Relaxed structures from a DFT study of TiCl4 adsorbed on TiN(111), with a full layer of O in the places of the next N

They can include metastable forms and reference structures, such as a clean host or a free molecule. Learned potentials proposed many of the starting structures, and made any amorphous part.

A slab (Cl4N36O24Ti49), relaxed in r2SCAN+rVV10 with the first 48 atoms held:
113
Lattice="10.3475 0 0 -5.1737 8.9612 0 0 0 30" pbc="T T F"
O 1.725 0 5
O 6.898 0 5
O -0.862 1.494 5
O 4.311 1.494 5
O 1.725 2.987 5
O 6.898 2.987 5
O -0.862 4.481 5
O 4.311 4.481 5
O -3.449 5.974 5
O 1.725 5.974 5
O -0.862 7.468 5
O 4.311 7.468 5
Ti 3.449 0 5.95
Ti 8.623 0 5.95
Ti 0.862 1.494 5.95
Ti 6.036 1.494 5.95
Ti -1.725 2.987 5.95
Ti 3.449 2.987 5.95
Ti 0.862 4.481 5.95
Ti 6.036 4.481 5.95
Ti -1.725 5.974 5.95
Ti 3.449 5.974 5.95
Ti -4.311 7.468 5.95
Ti 0.862 7.468 5.95
N 0 0 7.17
N 5.174 0 7.17
N 2.587 1.494 7.17
N 7.761 1.494 7.17
N 0 2.987 7.17
N 5.174 2.987 7.17
N -2.587 4.481 7.17
N 2.587 4.481 7.17
N 0 5.974 7.17
N 5.174 5.974 7.17
N -2.587 7.468 7.17
N 2.587 7.468 7.17
Ti 1.725 0 8.389
Ti 6.898 0 8.389
Ti -0.862 1.494 8.389
Ti 4.311 1.494 8.389
Ti 1.725 2.987 8.389
Ti 6.898 2.987 8.389
Ti -0.862 4.481 8.389
Ti 4.311 4.481 8.389
Ti -3.449 5.974 8.389
Ti 1.725 5.974 8.389
Ti -0.862 7.468 8.389
Ti 4.311 7.468 8.389
N 3.451 0.002 9.609
N 8.623 0.001 9.609
N 0.863 1.494 9.609
N 6.037 1.495 9.609
N -1.724 2.988 9.609
N 3.45 2.989 9.609
N 0.863 4.482 9.609
N 6.036 4.483 9.609
N -1.723 5.976 9.609
N 3.45 5.976 9.609
N -4.31 7.469 9.609
N 0.864 7.469 9.609
Ti 0.001 0.002 10.82
Ti 5.176 0.003 10.82
Ti 2.588 1.496 10.817
Ti 7.762 1.495 10.82
Ti 0.001 2.989 10.818
Ti 5.175 2.991 10.818
Ti -2.585 4.483 10.817
Ti 2.588 4.484 10.82
Ti 0.002 5.977 10.82
Ti 5.174 5.978 10.82
Ti -2.584 7.47 10.818
Ti 2.588 7.47 10.823
N 1.727 0.003 12.057
N 6.899 0.003 12.06
N -0.861 1.497 12.058
N 4.312 1.497 12.057
N 1.726 2.989 12.057
N 6.899 2.99 12.057
N -0.861 4.482 12.057
N 4.313 4.483 12.059
N -3.447 5.976 12.057
N 1.726 5.977 12.06
N -0.861 7.47 12.059
N 4.313 7.47 12.06
Ti 3.456 0.011 13.302
Ti 8.629 0.011 13.299
Ti 0.869 1.506 13.303
Ti 6.045 1.504 13.303
Ti -1.717 2.999 13.303
Ti 3.457 2.999 13.303
Ti 0.871 4.495 13.303
Ti 6.043 4.492 13.303
Ti -1.718 5.987 13.303
Ti 3.456 5.987 13.301
Ti -4.307 7.48 13.302
Ti 0.87 7.48 13.301
O 0.006 0.002 14.225
O 5.172 0.006 14.225
O 2.588 1.495 14.227
O 7.759 1.5 14.225
O 0 2.988 14.228
O 5.174 2.989 14.228
O -2.586 4.482 14.227
O 2.585 4.478 14.225
O -0.002 5.971 14.225
O 5.18 5.976 14.225
O -2.585 7.469 14.228
O 2.588 7.47 14.238
Cl 8.807 0.317 17.146
Cl 3.634 5.71 17.153
Cl 0.544 7.493 17.154
Ti 2.605 7.495 17.846
Cl 2.608 7.501 20.017

A slab (Cl4N36O24Ti49), relaxed in r2SCAN+rVV10 with the first 48 atoms held:
113
Lattice="10.3475 0 0 -5.1737 8.9612 0 0 0 30" pbc="T T F"
O 1.725 0 5
O 6.898 0 5
O -0.862 1.494 5
O 4.311 1.494 5
O 1.725 2.987 5
O 6.898 2.987 5
O -0.862 4.481 5
O 4.311 4.481 5
O -3.449 5.974 5
O 1.725 5.974 5
O -0.862 7.468 5
O 4.311 7.468 5
Ti 3.449 0 5.95
Ti 8.623 0 5.95
Ti 0.862 1.494 5.95
Ti 6.036 1.494 5.95
Ti -1.725 2.987 5.95
Ti 3.449 2.987 5.95
Ti 0.862 4.481 5.95
Ti 6.036 4.481 5.95
Ti -1.725 5.974 5.95
Ti 3.449 5.974 5.95
Ti -4.311 7.468 5.95
Ti 0.862 7.468 5.95
N 0 0 7.17
N 5.174 0 7.17
N 2.587 1.494 7.17
N 7.761 1.494 7.17
N 0 2.987 7.17
N 5.174 2.987 7.17
N -2.587 4.481 7.17
N 2.587 4.481 7.17
N 0 5.974 7.17
N 5.174 5.974 7.17
N -2.587 7.468 7.17
N 2.587 7.468 7.17
Ti 1.725 0 8.389
Ti 6.898 0 8.389
Ti -0.862 1.494 8.389
Ti 4.311 1.494 8.389
Ti 1.725 2.987 8.389
Ti 6.898 2.987 8.389
Ti -0.862 4.481 8.389
Ti 4.311 4.481 8.389
Ti -3.449 5.974 8.389
Ti 1.725 5.974 8.389
Ti -0.862 7.468 8.389
Ti 4.311 7.468 8.389
N 3.45 0.001 9.609
N 8.624 0.002 9.609
N 0.863 1.495 9.609
N 6.037 1.495 9.609
N -1.724 2.989 9.609
N 3.45 2.988 9.609
N 0.863 4.482 9.609
N 6.037 4.482 9.609
N -1.724 5.976 9.609
N 3.45 5.976 9.609
N -4.31 7.469 9.609
N 0.863 7.469 9.609
Ti 0.002 0.002 10.82
Ti 5.175 0.002 10.82
Ti 2.588 1.496 10.82
Ti 7.762 1.496 10.818
Ti 0.001 2.99 10.818
Ti 5.175 2.989 10.818
Ti -2.586 4.483 10.82
Ti 2.588 4.483 10.818
Ti 0.001 5.978 10.82
Ti 5.176 5.977 10.82
Ti -2.586 7.47 10.823
Ti 2.588 7.47 10.818
N 1.726 0.003 12.059
N 6.9 0.003 12.058
N -0.861 1.496 12.058
N 4.313 1.497 12.058
N 1.726 2.99 12.058
N 6.9 2.989 12.058
N -0.86 4.482 12.058
N 4.312 4.483 12.058
N -3.448 5.977 12.059
N 1.726 5.976 12.058
N -0.861 7.47 12.059
N 4.312 7.47 12.058
Ti 3.456 0.012 13.299
Ti 8.629 0.012 13.303
Ti 0.871 1.503 13.301
Ti 6.043 1.508 13.304
Ti -1.715 2.999 13.305
Ti 3.458 3 13.305
Ti 0.869 4.492 13.303
Ti 6.045 4.496 13.3
Ti -1.718 5.987 13.299
Ti 3.455 5.988 13.304
Ti -4.304 7.48 13.301
Ti 0.866 7.481 13.303
O 5.177 0.005 14.225
O 10.345 0.002 14.225
O 2.59 1.499 14.225
O 7.761 1.495 14.227
O 0.002 2.987 14.229
O 5.175 2.99 14.228
O -2.584 4.479 14.225
O 2.588 4.482 14.227
O 0.003 5.973 14.225
O 5.171 5.976 14.225
O -2.586 7.469 14.237
O 2.586 7.469 14.228
Cl 1.556 0.295 17.161
Cl 6.733 5.69 17.158
Cl -0.528 7.475 17.158
Ti -2.586 7.473 17.857
Cl -2.585 7.471 20.028

A slab (Cl4N36O24Ti49), relaxed in r2SCAN+rVV10 with the first 48 atoms held:
113
Lattice="10.3475 0 0 -5.1737 8.9612 0 0 0 30" pbc="T T F"
O 1.725 0 5
O 6.898 0 5
O -0.862 1.494 5
O 4.311 1.494 5
O 1.725 2.987 5
O 6.898 2.987 5
O -0.862 4.481 5
O 4.311 4.481 5
O -3.449 5.974 5
O 1.725 5.974 5
O -0.862 7.468 5
O 4.311 7.468 5
Ti 3.449 0 5.95
Ti 8.623 0 5.95
Ti 0.862 1.494 5.95
Ti 6.036 1.494 5.95
Ti -1.725 2.987 5.95
Ti 3.449 2.987 5.95
Ti 0.862 4.481 5.95
Ti 6.036 4.481 5.95
Ti -1.725 5.974 5.95
Ti 3.449 5.974 5.95
Ti -4.311 7.468 5.95
Ti 0.862 7.468 5.95
N 0 0 7.17
N 5.174 0 7.17
N 2.587 1.494 7.17
N 7.761 1.494 7.17
N 0 2.987 7.17
N 5.174 2.987 7.17
N -2.587 4.481 7.17
N 2.587 4.481 7.17
N 0 5.974 7.17
N 5.174 5.974 7.17
N -2.587 7.468 7.17
N 2.587 7.468 7.17
Ti 1.725 0 8.389
Ti 6.898 0 8.389
Ti -0.862 1.494 8.389
Ti 4.311 1.494 8.389
Ti 1.725 2.987 8.389
Ti 6.898 2.987 8.389
Ti -0.862 4.481 8.389
Ti 4.311 4.481 8.389
Ti -3.449 5.974 8.389
Ti 1.725 5.974 8.389
Ti -0.862 7.468 8.389
Ti 4.311 7.468 8.389
N 3.45 0.002 9.609
N 8.624 0.002 9.61
N 0.863 1.495 9.609
N 6.037 1.495 9.609
N -1.724 2.989 9.609
N 3.45 2.989 9.609
N 0.863 4.482 9.61
N 6.037 4.482 9.61
N -1.724 5.976 9.609
N 3.45 5.976 9.609
N -4.311 7.469 9.609
N 0.863 7.469 9.609
Ti 0.003 0.002 10.82
Ti 5.176 0.003 10.819
Ti 2.588 1.497 10.819
Ti 7.762 1.497 10.819
Ti 0.001 2.989 10.819
Ti 5.175 2.989 10.82
Ti -2.584 4.483 10.819
Ti 2.59 4.483 10.819
Ti 0.001 5.978 10.82
Ti 5.175 5.978 10.819
Ti -2.586 7.469 10.819
Ti 2.587 7.469 10.819
N 1.724 0.003 12.057
N 6.899 0.002 12.059
N -0.861 1.497 12.059
N 4.314 1.498 12.057
N 1.726 2.989 12.059
N 6.9 2.989 12.059
N -0.861 4.482 12.059
N 4.312 4.483 12.059
N -3.448 5.977 12.059
N 1.727 5.977 12.059
N -0.86 7.468 12.057
N 4.313 7.469 12.059
Ti 3.456 0.012 13.286
Ti 8.628 0.013 13.299
Ti 0.871 1.505 13.305
Ti 6.042 1.505 13.305
Ti -1.717 3 13.305
Ti 3.456 2.998 13.306
Ti 0.87 4.491 13.299
Ti 6.044 4.495 13.299
Ti -1.717 5.987 13.305
Ti 3.456 5.987 13.304
Ti -4.304 7.481 13.307
Ti 0.868 7.481 13.306
O 5.174 0.001 14.227
O 10.345 0.001 14.225
O 2.588 1.494 14.227
O 7.76 1.496 14.229
O 0.001 2.986 14.229
O 5.176 2.991 14.225
O -2.585 4.482 14.229
O 2.589 4.481 14.229
O 0.003 5.972 14.225
O 5.175 5.977 14.229
O -2.586 7.47 14.227
O 2.586 7.468 14.229
Cl 1.394 0.037 17.189
Cl 4.512 1.739 17.167
Cl -0.746 7.149 17.186
Ti -1.726 8.953 17.899
Cl 3.46 0.004 20.071

A slab (Cl4N36O24Ti49), relaxed in rev-vdW-DF2 with the first 48 atoms held:
113
Lattice="10.362 0 0 -5.181 8.9737 0 0 0 30.042" pbc="T T F"
O 1.727 0 5.007
O 6.908 0 5.007
O -0.863 1.496 5.007
O 4.317 1.496 5.007
O 1.727 2.991 5.007
O 6.908 2.991 5.007
O -0.863 4.487 5.007
O 4.317 4.487 5.007
O -3.454 5.982 5.007
O 1.727 5.982 5.007
O -0.863 7.479 5.007
O 4.317 7.479 5.007
Ti 3.454 0 5.958
Ti 8.635 0 5.958
Ti 0.863 1.496 5.958
Ti 6.045 1.496 5.958
Ti -1.727 2.991 5.958
Ti 3.454 2.991 5.958
Ti 0.863 4.487 5.958
Ti 6.045 4.487 5.958
Ti -1.727 5.982 5.958
Ti 3.454 5.982 5.958
Ti -4.317 7.479 5.958
Ti 0.863 7.479 5.958
N 0 0 7.18
N 5.181 0 7.18
N 2.591 1.496 7.18
N 7.772 1.496 7.18
N 0 2.991 7.18
N 5.181 2.991 7.18
N -2.591 4.487 7.18
N 2.591 4.487 7.18
N 0 5.982 7.18
N 5.181 5.982 7.18
N -2.591 7.479 7.18
N 2.591 7.479 7.18
Ti 1.727 0 8.401
Ti 6.908 0 8.401
Ti -0.863 1.496 8.401
Ti 4.317 1.496 8.401
Ti 1.727 2.991 8.401
Ti 6.908 2.991 8.401
Ti -0.863 4.487 8.401
Ti 4.317 4.487 8.401
Ti -3.454 5.982 8.401
Ti 1.727 5.982 8.401
Ti -0.863 7.479 8.401
Ti 4.317 7.479 8.401
N 3.455 0.002 9.622
N 8.636 0.001 9.622
N 0.864 1.497 9.622
N 6.045 1.497 9.622
N -1.726 2.993 9.622
N 3.455 2.993 9.622
N 0.864 4.488 9.622
N 6.045 4.489 9.622
N -1.726 5.984 9.622
N 3.455 5.984 9.622
N -4.316 7.48 9.622
N 0.865 7.48 9.622
Ti 0.001 0.002 10.835
Ti 5.183 0.003 10.835
Ti 2.592 1.498 10.833
Ti 7.773 1.498 10.835
Ti 0.001 2.993 10.834
Ti 5.182 2.995 10.834
Ti -2.589 4.49 10.833
Ti 2.592 4.49 10.835
Ti 0.002 5.985 10.835
Ti 5.182 5.986 10.835
Ti -2.588 7.481 10.834
Ti 2.592 7.481 10.836
N 1.729 0.002 12.072
N 6.909 0.003 12.073
N -0.862 1.498 12.073
N 4.318 1.498 12.072
N 1.728 2.993 12.072
N 6.909 2.994 12.072
N -0.863 4.489 12.072
N 4.319 4.488 12.073
N -3.452 5.985 12.072
N 1.728 5.984 12.073
N -0.863 7.48 12.073
N 4.319 7.48 12.073
Ti 3.46 0.01 13.32
Ti 8.64 0.009 13.315
Ti 0.869 1.506 13.32
Ti 6.051 1.505 13.32
Ti -1.721 3.001 13.32
Ti 3.46 3.002 13.32
Ti 0.87 4.498 13.319
Ti 6.05 4.498 13.32
Ti -1.721 5.993 13.32
Ti 3.459 5.994 13.315
Ti -4.313 7.489 13.32
Ti 0.87 7.489 13.314
O 0.004 0.001 14.252
O 5.181 0.004 14.252
O 2.591 1.497 14.254
O 7.77 1.5 14.252
O 0 2.992 14.255
O 5.181 2.993 14.255
O -2.59 4.488 14.254
O 2.589 4.485 14.252
O -0.001 5.98 14.252
O 5.184 5.984 14.252
O -2.59 7.479 14.255
O 2.591 7.479 14.26
Cl 0.503 7.445 17.25
Cl 8.781 0.258 17.256
Cl 3.597 5.656 17.251
Ti 2.566 7.443 17.959
Cl 2.562 7.438 20.138

A slab (Cl4N36O24Ti49), relaxed in vdW-DF2 with the first 48 atoms held:
113
Lattice="10.6041 0 0 -5.3021 9.1834 0 0 0 30.744" pbc="T T F"
O 1.768 0 5.124
O 7.069 0 5.124
O -0.883 1.531 5.124
O 4.418 1.531 5.124
O 1.768 3.061 5.124
O 7.069 3.061 5.124
O -0.883 4.592 5.124
O 4.418 4.592 5.124
O -3.535 6.122 5.124
O 1.768 6.122 5.124
O -0.883 7.653 5.124
O 4.418 7.653 5.124
Ti 3.534 0 6.098
Ti 8.837 0 6.098
Ti 0.883 1.531 6.098
Ti 6.186 1.531 6.098
Ti -1.768 3.061 6.098
Ti 3.534 3.061 6.098
Ti 0.883 4.592 6.098
Ti 6.186 4.592 6.098
Ti -1.768 6.122 6.098
Ti 3.534 6.122 6.098
Ti -4.418 7.653 6.098
Ti 0.883 7.653 6.098
N 0 0 7.348
N 5.302 0 7.348
N 2.651 1.531 7.348
N 7.953 1.531 7.348
N 0 3.061 7.348
N 5.302 3.061 7.348
N -2.651 4.592 7.348
N 2.651 4.592 7.348
N 0 6.122 7.348
N 5.302 6.122 7.348
N -2.651 7.653 7.348
N 2.651 7.653 7.348
Ti 1.768 0 8.597
Ti 7.069 0 8.597
Ti -0.883 1.531 8.597
Ti 4.418 1.531 8.597
Ti 1.768 3.061 8.597
Ti 7.069 3.061 8.597
Ti -0.883 4.592 8.597
Ti 4.418 4.592 8.597
Ti -3.535 6.122 8.597
Ti 1.768 6.122 8.597
Ti -0.883 7.653 8.597
Ti 4.418 7.653 8.597
N 3.536 0.001 9.847
N 8.837 0.001 9.846
N 0.884 1.531 9.846
N 6.186 1.532 9.846
N -1.767 3.062 9.846
N 3.535 3.063 9.847
N 0.884 4.592 9.846
N 6.186 4.593 9.847
N -1.766 6.123 9.846
N 3.535 6.124 9.846
N -4.417 7.654 9.846
N 0.884 7.654 9.846
Ti 0.001 0.001 11.085
Ti 5.303 0.002 11.085
Ti 2.652 1.532 11.083
Ti 7.953 1.532 11.085
Ti 0 3.061 11.084
Ti 5.302 3.064 11.084
Ti -2.65 4.593 11.083
Ti 2.651 4.594 11.085
Ti 0.001 6.124 11.085
Ti 5.302 6.124 11.085
Ti -2.649 7.654 11.084
Ti 2.652 7.654 11.086
N 1.769 0.002 12.349
N 7.07 0.003 12.35
N -0.882 1.533 12.349
N 4.419 1.533 12.349
N 1.768 3.062 12.349
N 7.07 3.064 12.349
N -0.883 4.593 12.349
N 4.42 4.593 12.349
N -3.533 6.124 12.349
N 1.768 6.124 12.35
N -0.884 7.655 12.349
N 4.42 7.655 12.35
Ti 3.543 0.013 13.638
Ti 8.844 0.013 13.629
Ti 0.892 1.544 13.639
Ti 6.196 1.541 13.639
Ti -1.76 3.075 13.638
Ti 3.544 3.076 13.639
Ti 0.892 4.607 13.638
Ti 6.193 4.606 13.638
Ti -1.759 6.138 13.639
Ti 3.541 6.138 13.629
Ti -4.414 7.667 13.639
Ti 0.894 7.666 13.629
O 0.005 0.002 14.558
O 5.301 0.006 14.558
O 2.652 1.532 14.56
O 7.952 1.536 14.558
O 0.001 3.062 14.561
O 5.303 3.064 14.561
O -2.65 4.594 14.56
O 2.65 4.589 14.557
O -0.001 6.12 14.557
O 5.307 6.125 14.558
O -2.649 7.655 14.561
O 2.652 7.654 14.566
Cl 8.987 0.257 17.591
Cl 3.685 5.812 17.587
Cl 0.542 7.626 17.588
Ti 2.637 7.625 18.306
Cl 2.636 7.623 20.517
